Relaxed crystal structures

WSi2 (P63/mmc), relaxed in HSE06+D3:
{"group": "P6_3/mmc", "cell": {"a": 3.581, "c": 8.049}, "sites": [["W", "2c", "1/3", "2/3", 0.25], ["Si", "4f", "1/3", "2/3", 0.5797]]}

Na2S (P63/mmc), relaxed in HSE06+D3:
{"group": "P6_3/mmc", "cell": {"a": 4.32, "c": 8.052}, "sites": [["S", "2c", "1/3", "2/3", 0.25], ["Na", "4f", "1/3", "2/3", 0.5929]]}
